Relaxed structures from a DFT study of these cases:
- the reaction Hf* + F* + C2H6(g) → Hf(C2H5)* + HF(g) at the added Hf atom (originally bonded to 6 F) on HfF4(100) with one added HfF4 unit
- the reaction Hf(C2H5)* + 3 F* → HfF3(C2H5)(g) at the added Hf atom (originally bonded to 6 F) on HfF4(100) with one added HfF4 unit
- the reaction Hf* + 4 F* → HfF4(g) at the added Hf atom (originally bonded to 6 F) on HfF4(100) with one added HfF4 unit
- the reaction Hf* + 4 F* + C2H6(g) → HfF3(C2H5)(g) + HF(g) at the added Hf atom (originally bonded to 6 F) on HfF4(100) with one added HfF4 unit
- the etch reaction HfF4(s) + C2H6(g) → HfF3(C2H5)(g) + HF(g) of bulk HfF4 (C2/c)
- the reaction Hf* + F* + Zn(C2H5)2(g) → Hf(C2H5)* + ZnF(C2H5)(g) at the added Hf atom (originally bonded to 6 F) on HfF4(100) with one added HfF4 unit
- the reaction Hf* + 4 F* + Zn(C2H5)2(g) → HfF3(C2H5)(g) + ZnF(C2H5)(g) at the added Hf atom (originally bonded to 6 F) on HfF4(100) with one added HfF4 unit
- the added Hf atom (originally bonded to 6 F) carrying 1 C2H5 (the surface has 1 F fewer) on HfF4(100) with one added HfF4 unit

They can include metastable forms and reference structures, such as a clean host or a free molecule. Learned potentials proposed many of the starting structures, and made any amorphous part.

A slab (C2F131H5Hf33), relaxed in r2SCAN+rVV10 with the first 54 atoms held:
171
Lattice="12.5099 0 0 -3.1301 12.1119 0 0 0 35" pbc="T T F"
F 6.862 3.337 6
F -0.847 4.198 6.009
F -0.958 9.393 6
F 3.844 10.254 6.009
F 12.185 1.041 6.611
F 3.534 3.062 6.595
F 4.365 7.097 6.611
F 8.224 9.118 6.595
F 9.27 5.714 6.898
F 1.45 11.769 6.898
F 7.005 0.626 7.086
F -0.815 6.682 7.086
F 9.272 3.13 7.294
F 1.452 9.186 7.294
Hf 7.364 2.529 7.61
Hf 10.753 4.718 7.566
Hf -0.456 8.585 7.61
Hf 2.933 10.774 7.566
F 1.586 2.205 8.095
F 6.276 8.261 8.095
F 4.196 5.037 8.199
F 8.885 11.093 8.199
F 5.468 2.561 8.308
F 10.158 8.617 8.308
F 11.482 2.902 8.389
F 3.661 8.958 8.389
Hf -0.117 1.059 8.47
Hf 3.429 3.119 8.461
Hf 4.573 7.115 8.47
Hf 8.118 9.175 8.461
F 7.421 4.031 8.985
F -0.319 5.206 9.028
F -0.399 10.087 8.985
F 4.371 11.262 9.028
F 1.973 4.347 9.243
F 6.662 10.404 9.243
F 10.512 0.708 9.254
F 3.602 1.217 9.28
F 8.157 1.512 9.276
F 6.129 6.044 9.302
F 2.691 6.764 9.254
F 8.292 7.274 9.28
F 0.337 7.568 9.277
F -1.691 12.1 9.302
F 9.638 5.04 9.384
F 1.818 11.096 9.384
F 0.243 1.979 10.409
F 4.248 3.604 10.396
Hf 7.881 5.522 10.368
Hf 1.084 5.927 10.354
F 4.932 8.034 10.409
F 8.938 9.661 10.396
Hf 0.06 11.578 10.368
Hf 5.774 11.983 10.354
F 7.172 0.328 11.42
F 6.292 4.589 11.419
F 2.772 5.388 11.428
F -0.667 6.395 11.397
F 0.849 9.912 11.376
F 5.284 10.255 11.45
F -1.523 10.655 11.417
F 7.448 11.443 11.419
F 4.65 0.391 11.515
F 2.283 0.933 11.51
F 9.458 1.518 11.516
F 8.684 3.916 11.462
F 0.608 4.203 11.472
F 9.353 6.431 11.516
F 6.977 6.972 11.519
F 1.625 7.547 11.54
F -0.021 0.393 12.298
Hf 0.914 2.268 12.337
Hf 4.39 4.42 12.316
F 4.699 6.431 12.329
Hf 5.608 8.327 12.333
F 7.473 9.13 12.349
Hf 9.068 10.483 12.301
F 2.796 3.076 12.391
F 5.195 2.57 12.734
F 3.614 8.588 12.74
F 9.858 8.628 12.742
F 11.437 2.582 12.77
F 2.594 10.795 12.907
Hf 5.976 0.701 13.127
F 7.565 2.045 13.119
Hf 9.423 2.864 13.13
Hf 10.654 6.775 13.125
F -0.266 8.159 13.145
Hf 1.617 8.957 13.072
F 10.336 4.76 13.151
F -0.11 5.769 13.79
F 0.332 10.389 13.8
F 5.659 4.763 13.946
F 5.592 9.684 13.928
F -2.158 10.842 13.899
F 4.097 0.55 14.025
F 9.718 0.937 14.01
F 1.575 1.158 13.995
F 0.97 3.571 13.996
F 8.035 4.205 13.956
F 3.153 4.931 14.009
F 8.678 6.596 13.979
F 6.281 7.282 14.034
F 7.868 10.932 13.967
F 4.432 11.82 14.04
F 1.911 7.157 14.113
F 2.449 9.482 14.998
Hf -0.664 11.698 15.048
F 6.136 1.447 15.09
F 10.041 3.144 15.065
Hf 1.401 5.308 15.054
Hf 7.156 5.689 15.084
F -1.739 7.338 15.06
Hf 6.155 11.3 15.111
F -0.939 9.716 15.749
F -0.265 4.368 16.044
F 6.995 9.678 16.063
F 2.825 1.29 16.171
F 6.705 3.881 16.193
F 8.843 5.153 16.171
F 5.393 6.064 16.152
F 0.416 6.693 16.161
F 4.528 10.43 16.206
F 1.012 11.28 16.244
F 8.407 0.735 16.26
F 2.187 3.87 16.358
F 2.8 6.279 16.38
F 7.557 7.223 16.434
F -2.228 11.843 16.374
F 7.62 12.044 16.385
Hf 2.592 10.177 16.932
Hf 6.947 1.987 16.995
Hf 10.44 4.09 16.979
F 1.125 8.787 16.973
F 11.3 2.191 17.074
Hf -0.907 8.042 17.056
F 4.911 2.323 17.165
F 9.624 8.477 17.228
F 10.761 6.095 17.289
F 6.235 0.002 17.375
F 8.741 2.939 17.369
F 3.626 8.503 17.57
Hf 3.005 2.649 17.814
Hf 4.197 6.528 17.819
Hf 12.103 0.468 17.9
F 1.052 1.968 17.884
F 4.147 4.519 17.924
Hf 7.595 8.736 17.908
F -0.843 9.868 18.162
F 8.595 10.555 18.171
F 5.964 7.252 18.372
F 6.132 9.799 18.535
F 3.394 0.895 18.73
F 10.697 4.013 18.835
F -0.319 7.515 18.78
F 1.709 10.412 18.77
F 6.823 2.094 18.866
F -2.014 11.977 19.222
F 10.992 0.804 19.367
F 2.554 3.335 19.507
F 3.336 6.542 19.48
F 8.28 8.013 19.508
Hf -0.166 11.089 19.659
H -2.032 9.357 20.659
F 0.964 11.757 21.017
C -1.217 9.914 21.138
H -0.465 9.156 21.425
H -2.463 11.417 22.1
C -1.718 10.664 22.373
H -0.903 11.176 22.887
H -2.195 9.995 23.094

A slab (C2F131H5Hf33), relaxed in r2SCAN+rVV10 with the first 54 atoms held:
171
Lattice="12.5099 0 0 -3.1301 12.1119 0 0 0 35" pbc="T T F"
F 6.862 3.337 6
F -0.847 4.198 6.009
F -0.958 9.393 6
F 3.844 10.254 6.009
F 12.185 1.041 6.611
F 3.534 3.062 6.595
F 4.365 7.097 6.611
F 8.224 9.118 6.595
F 9.27 5.714 6.898
F 1.45 11.769 6.898
F 7.005 0.626 7.086
F -0.815 6.682 7.086
F 9.272 3.13 7.294
F 1.452 9.186 7.294
Hf 7.364 2.529 7.61
Hf 10.753 4.718 7.566
Hf -0.456 8.585 7.61
Hf 2.933 10.774 7.566
F 1.586 2.205 8.095
F 6.276 8.261 8.095
F 4.196 5.037 8.199
F 8.885 11.093 8.199
F 5.468 2.561 8.308
F 10.158 8.617 8.308
F 11.482 2.902 8.389
F 3.661 8.958 8.389
Hf -0.117 1.059 8.47
Hf 3.429 3.119 8.461
Hf 4.573 7.115 8.47
Hf 8.118 9.175 8.461
F 7.421 4.031 8.985
F -0.319 5.206 9.028
F -0.399 10.087 8.985
F 4.371 11.262 9.028
F 1.973 4.347 9.243
F 6.662 10.404 9.243
F 10.512 0.708 9.254
F 3.602 1.217 9.28
F 8.157 1.512 9.276
F 6.129 6.044 9.302
F 2.691 6.764 9.254
F 8.292 7.274 9.28
F 0.337 7.568 9.277
F -1.691 12.1 9.302
F 9.638 5.04 9.384
F 1.818 11.096 9.384
F 0.243 1.979 10.409
F 4.248 3.604 10.396
Hf 7.881 5.522 10.368
Hf 1.084 5.927 10.354
F 4.932 8.034 10.409
F 8.938 9.661 10.396
Hf 0.06 11.578 10.368
Hf 5.774 11.983 10.354
F 7.174 0.334 11.423
F 6.292 4.588 11.42
F 2.769 5.385 11.431
F -0.67 6.395 11.393
F 0.852 9.913 11.375
F 5.281 10.254 11.449
F -1.521 10.654 11.421
F 7.443 11.438 11.421
F 4.657 0.392 11.506
F 2.285 0.934 11.507
F 9.457 1.518 11.517
F 8.687 3.913 11.459
F 0.606 4.203 11.472
F 9.35 6.427 11.521
F 6.974 6.97 11.52
F 1.626 7.548 11.537
F -0.025 0.388 12.282
Hf 0.913 2.268 12.335
Hf 4.39 4.418 12.317
F 4.696 6.43 12.328
Hf 5.607 8.326 12.333
F 7.473 9.126 12.348
Hf 9.068 10.481 12.301
F 2.797 3.074 12.39
F 5.2 2.57 12.734
F 3.614 8.59 12.737
F 9.86 8.627 12.736
F 11.438 2.581 12.777
F 2.593 10.796 12.909
Hf 5.976 0.699 13.126
F 7.565 2.047 13.137
Hf 9.422 2.865 13.129
Hf 10.656 6.776 13.128
F -0.265 8.16 13.137
Hf 1.617 8.957 13.072
F 10.339 4.76 13.158
F -0.102 5.771 13.776
F 0.326 10.385 13.8
F 8.035 4.223 13.936
F 5.655 4.763 13.949
F 5.593 9.681 13.929
F -2.164 10.839 13.908
F 4.086 0.551 13.995
F 9.724 0.935 14.007
F 1.553 1.148 13.98
F 0.978 3.568 13.999
F 3.155 4.923 14.017
F 8.681 6.607 13.99
F 6.271 7.277 14.041
F 7.867 10.928 13.965
F 4.44 11.818 14.032
F 1.915 7.156 14.103
Hf 1.399 5.313 15.05
F 2.449 9.482 14.998
Hf -0.662 11.703 15.04
F 6.129 1.417 15.103
F 10.013 3.139 15.071
Hf 7.156 5.688 15.084
F -1.726 7.348 15.057
Hf 6.158 11.298 15.108
F -0.934 9.74 15.774
F -0.289 4.379 16.012
F 2.829 1.357 16.085
F 6.992 9.678 16.063
F 6.722 3.852 16.169
F 8.832 5.147 16.179
F 5.402 6.021 16.182
F 0.421 6.696 16.156
F 4.521 10.436 16.204
F 1.031 11.31 16.213
F 8.421 0.735 16.26
F 2.147 3.898 16.404
F 2.813 6.301 16.357
F 7.545 7.224 16.434
F -2.189 11.875 16.408
F 7.638 12.041 16.377
Hf 2.582 10.189 16.933
Hf 6.962 1.978 16.997
Hf 10.44 4.091 16.978
F 1.125 8.801 16.966
F 11.32 2.193 17.051
Hf -0.902 8.041 17.076
F 4.924 2.335 17.165
F 9.62 8.47 17.22
F 10.748 6.093 17.285
F 6.249 0.006 17.395
F 8.751 2.933 17.392
F 3.613 8.516 17.586
Hf 3.018 2.617 17.779
Hf 4.183 6.537 17.818
Hf 12.099 0.475 17.909
F 1.057 1.983 17.912
F 4.073 4.522 17.944
Hf 7.603 8.74 17.908
F -0.849 9.808 18.211
F 8.618 10.56 18.166
F 5.943 7.277 18.364
F 3.371 0.719 18.477
F 6.155 9.822 18.54
F -0.251 7.441 18.749
F 10.74 4.003 18.827
F 1.664 10.459 18.757
F 6.82 2.098 18.87
F 10.93 0.813 19.33
F -2.054 12.021 19.301
F 3.329 6.55 19.484
F 8.269 7.982 19.496
F 2.784 3.032 19.6
Hf -0.188 11.151 19.683
H 5.037 0.567 20.658
F -0.965 10.077 21.009
C 1.132 12.073 21.146
H 3.556 0.701 21.58
H 2.425 10.475 21.854
C 1.736 11.219 22.262
H 0.963 10.676 22.809
H 2.3 11.813 22.985

A slab (C2F131H5Hf33), relaxed in r2SCAN+rVV10 with the first 54 atoms held:
171
Lattice="12.5099 0 0 -3.1301 12.1119 0 0 0 35" pbc="T T F"
F 6.862 3.337 6
F -0.847 4.198 6.009
F -0.958 9.393 6
F 3.844 10.254 6.009
F 12.185 1.041 6.611
F 3.534 3.062 6.595
F 4.365 7.097 6.611
F 8.224 9.118 6.595
F 9.27 5.714 6.898
F 1.45 11.769 6.898
F 7.005 0.626 7.086
F -0.815 6.682 7.086
F 9.272 3.13 7.294
F 1.452 9.186 7.294
Hf 7.364 2.529 7.61
Hf 10.753 4.718 7.566
Hf -0.456 8.585 7.61
Hf 2.933 10.774 7.566
F 1.586 2.205 8.095
F 6.276 8.261 8.095
F 4.196 5.037 8.199
F 8.885 11.093 8.199
F 5.468 2.561 8.308
F 10.158 8.617 8.308
F 11.482 2.902 8.389
F 3.661 8.958 8.389
Hf -0.117 1.059 8.47
Hf 3.429 3.119 8.461
Hf 4.573 7.115 8.47
Hf 8.118 9.175 8.461
F 7.421 4.031 8.985
F -0.319 5.206 9.028
F -0.399 10.087 8.985
F 4.371 11.262 9.028
F 1.973 4.347 9.243
F 6.662 10.404 9.243
F 10.512 0.708 9.254
F 3.602 1.217 9.28
F 8.157 1.512 9.276
F 6.129 6.044 9.302
F 2.691 6.764 9.254
F 8.292 7.274 9.28
F 0.337 7.568 9.277
F -1.691 12.1 9.302
F 9.638 5.04 9.384
F 1.818 11.096 9.384
F 0.243 1.979 10.409
F 4.248 3.604 10.396
Hf 7.881 5.522 10.368
Hf 1.084 5.927 10.354
F 4.932 8.034 10.409
F 8.938 9.661 10.396
Hf 0.06 11.578 10.368
Hf 5.774 11.983 10.354
F 7.166 0.32 11.42
F 8.671 3.909 11.443
F 6.284 4.592 11.416
F 2.769 5.396 11.434
F -0.669 6.378 11.402
F 5.29 10.254 11.444
F -1.526 10.655 11.417
F 7.454 11.445 11.418
F 4.673 0.385 11.501
F 2.29 0.928 11.51
F 9.447 1.515 11.516
F 0.604 4.208 11.471
F 9.348 6.45 11.504
F 6.971 6.965 11.531
F 1.616 7.567 11.514
F 0.852 9.963 11.451
F -0.011 0.388 12.307
Hf 0.913 2.269 12.331
Hf 4.387 4.422 12.317
F 4.685 6.439 12.349
Hf 5.604 8.328 12.336
Hf 9.073 10.483 12.305
F 2.783 3.08 12.363
F 7.477 9.125 12.354
F 5.172 2.57 12.744
F 11.436 2.583 12.746
F 3.605 8.616 12.717
F 9.869 8.632 12.728
Hf 5.973 0.708 13.121
F 7.553 2.079 13.117
Hf 9.425 2.873 13.119
F 10.336 4.761 13.076
Hf 10.646 6.772 13.107
F -0.261 8.122 13.119
Hf 1.615 8.93 13.116
F 2.547 10.802 13.061
F 8.067 4.245 13.936
F 5.677 4.767 13.934
F -0.188 5.765 13.88
F 5.588 9.684 13.916
F -2.135 10.825 13.924
F 4.045 0.521 13.962
F 9.752 0.979 14.013
F 1.58 1.182 13.989
F 0.945 3.582 13.988
F 3.171 4.856 14.025
F 8.697 6.616 13.992
F 1.923 7.033 14.006
F 0.278 10.271 13.962
F 7.875 10.944 13.959
F 4.489 11.858 13.958
F 6.267 7.274 14.057
F 10.069 3.214 15.045
F -1.738 7.438 15.04
F 2.341 9.264 15.047
F 6.099 1.426 15.072
Hf 1.408 5.294 15.054
Hf 7.159 5.689 15.085
Hf 6.153 11.32 15.088
Hf -0.653 11.739 15.062
F 6.97 9.687 16.036
F 2.89 1.348 16.137
F 6.792 3.853 16.12
F -0.227 4.429 16.106
F -1.043 9.918 16.099
F 4.501 10.512 16.137
F 8.408 0.785 16.205
F 8.887 5.216 16.196
F 5.399 5.91 16.221
F 0.482 6.806 16.162
F 1.061 11.301 16.208
F 2.196 3.823 16.343
F 2.811 6.179 16.342
F -2.291 12.049 16.271
F 7.484 7.22 16.437
F 7.578 12.056 16.384
Hf 6.955 1.993 16.985
F 11.318 2.225 17.008
Hf 10.451 4.1 16.986
Hf -0.96 8.064 16.986
Hf 2.625 10.193 16.98
F 4.925 2.473 17.121
F 9.554 8.518 17.071
F 3.719 8.387 17.168
F 0.977 8.948 17.237
F 6.208 0.087 17.332
F 8.771 2.95 17.379
F 10.86 6.132 17.353
Hf 3.025 2.598 17.788
Hf 4.171 6.537 17.811
Hf 12.08 0.495 17.885
F 1.049 2.05 17.886
Hf 7.576 8.756 17.885
F 3.9 4.519 18.148
F 8.581 10.576 18.137
F 5.923 7.243 18.404
F 3.452 0.745 18.543
F 6.108 9.806 18.507
F 6.8 2.173 18.847
F 10.75 4.02 18.835
F -0.956 8.255 18.843
F 2.648 10.148 18.849
F -2.067 12.038 19.135
F 10.913 0.887 19.298
F 3.142 6.773 19.359
F 8.299 7.989 19.44
F 2.71 2.736 19.711
Hf 2.663 0.445 20.562
F -0.455 10.755 21.087
H 0.529 2.031 21.172
F 4.245 1.059 21.383
H 9.014 11.759 21.519
C 1.064 1.288 21.782
C 0.079 0.241 22.322
H 1.514 1.859 22.604
H 11.761 0.706 22.863
H -2.56 11.656 23.003

A slab (C2F131H5Hf33), relaxed in r2SCAN+rVV10 with the first 54 atoms held:
171
Lattice="12.5099 0 0 -3.1301 12.1119 0 0 0 35" pbc="T T F"
F 6.862 3.337 6
F -0.847 4.198 6.009
F -0.958 9.393 6
F 3.844 10.254 6.009
F 12.185 1.041 6.611
F 3.534 3.062 6.595
F 4.365 7.097 6.611
F 8.224 9.118 6.595
F 9.27 5.714 6.898
F 1.45 11.769 6.898
F 7.005 0.626 7.086
F -0.815 6.682 7.086
F 9.272 3.13 7.294
F 1.452 9.186 7.294
Hf 7.364 2.529 7.61
Hf 10.753 4.718 7.566
Hf -0.456 8.585 7.61
Hf 2.933 10.774 7.566
F 1.586 2.205 8.095
F 6.276 8.261 8.095
F 4.196 5.037 8.199
F 8.885 11.093 8.199
F 5.468 2.561 8.308
F 10.158 8.617 8.308
F 11.482 2.902 8.389
F 3.661 8.958 8.389
Hf -0.117 1.059 8.47
Hf 3.429 3.119 8.461
Hf 4.573 7.115 8.47
Hf 8.118 9.175 8.461
F 7.421 4.031 8.985
F -0.319 5.206 9.028
F -0.399 10.087 8.985
F 4.371 11.262 9.028
F 1.973 4.347 9.243
F 6.662 10.404 9.243
F 10.512 0.708 9.254
F 3.602 1.217 9.28
F 8.157 1.512 9.276
F 6.129 6.044 9.302
F 2.691 6.764 9.254
F 8.292 7.274 9.28
F 0.337 7.568 9.277
F -1.691 12.1 9.302
F 9.638 5.04 9.384
F 1.818 11.096 9.384
F 0.243 1.979 10.409
F 4.248 3.604 10.396
Hf 7.881 5.522 10.368
Hf 1.084 5.927 10.354
F 4.932 8.034 10.409
F 8.938 9.661 10.396
Hf 0.06 11.578 10.368
Hf 5.774 11.983 10.354
F 7.17 0.313 11.426
F 6.28 4.598 11.417
F 2.776 5.4 11.431
F -0.673 6.357 11.393
F 5.287 10.254 11.446
F -1.533 10.659 11.397
F 7.453 11.452 11.425
F 4.676 0.389 11.493
F 2.292 0.941 11.494
F 9.448 1.521 11.515
F 8.666 3.919 11.47
F 0.61 4.21 11.473
F 9.353 6.442 11.502
F 6.976 6.973 11.521
F 1.621 7.562 11.525
F 0.837 9.961 11.46
F -0.008 0.392 12.319
Hf 0.915 2.277 12.326
Hf 4.388 4.424 12.322
Hf 5.606 8.33 12.337
F 7.469 9.139 12.349
Hf 9.071 10.485 12.306
F 2.787 3.093 12.376
F 4.691 6.441 12.36
F 5.179 2.569 12.742
F 3.605 8.609 12.73
F 9.848 8.62 12.717
F 11.438 2.582 12.752
F 2.536 10.797 13.028
Hf 5.972 0.701 13.12
F 7.561 2.054 13.123
Hf 9.429 2.857 13.14
F 10.335 4.752 13.108
Hf 10.649 6.767 13.093
F -0.273 8.129 13.062
Hf 1.612 8.933 13.117
F 4.036 0.504 13.943
F 5.678 4.762 13.941
F -0.183 5.777 13.89
F 5.589 9.68 13.928
F -2.087 10.806 13.864
F 9.747 0.936 14.004
F 1.626 1.212 13.95
F 0.947 3.592 14
F 8.062 4.203 13.983
F 3.154 4.898 14.034
F 8.72 6.59 14.003
F 6.316 7.278 14.031
F 0.301 10.215 14.042
F 7.893 10.926 13.995
F 4.455 11.828 14.001
F 1.885 7.092 14.074
F -1.72 7.505 15.01
F 6.088 1.438 15.065
F 10.085 3.15 15.068
Hf 1.399 5.288 15.089
Hf 7.164 5.689 15.094
F 2.452 9.341 15.062
Hf 6.152 11.305 15.12
Hf -0.68 11.763 15.054
F 0.661 0.032 16.002
F -0.249 4.394 16.113
F 5.371 6.058 16.138
F 6.965 9.652 16.05
F -1.099 10.004 16.148
F 1.092 11.346 16.143
F 8.381 0.796 16.175
F 2.813 1.277 16.22
F 6.743 3.914 16.191
F 8.922 5.185 16.183
F 0.43 6.74 16.203
F 4.51 10.466 16.202
F 2.188 3.857 16.41
F 2.796 6.272 16.354
F 7.515 7.179 16.462
F 7.515 12.03 16.49
Hf -1.007 8.079 16.948
Hf 6.933 2.004 16.975
Hf 10.455 4.065 17.02
F 9.519 8.519 17.02
F 0.957 8.9 17.045
Hf 2.561 10.219 16.951
F 11.336 2.194 17.138
F 4.909 2.385 17.078
F 6.277 0.05 17.357
F 8.751 2.935 17.371
F 10.846 6.164 17.391
F 3.555 8.501 17.548
Hf 4.171 6.534 17.813
Hf 12.217 0.388 17.859
Hf 3.044 2.625 17.886
Hf 7.561 8.728 17.901
F 1.108 1.957 18.008
F 4.149 4.532 17.957
F 8.56 10.518 18.183
F 5.921 7.251 18.394
F 6.095 9.778 18.542
F -1.679 11.617 18.469
F 3.575 0.878 18.718
F 1.722 10.588 18.708
F 6.783 2.157 18.843
F -0.979 8.549 18.771
F 10.65 4.068 18.88
F 3.196 6.542 19.411
F 8.328 7.914 19.411
F 11.388 0.796 19.485
F 2.69 3.277 19.612
Hf -0.032 11.31 20.085
H 5.288 0.532 20.934
F 0.512 9.688 20.866
F -1.601 11.596 21.084
H 3.865 1.484 21.319
C 4.284 0.471 21.383
C 4.358 0.009 22.839
H 1.687 11.135 22.921
H 0.232 12.053 23.281
H 4.941 0.699 23.454
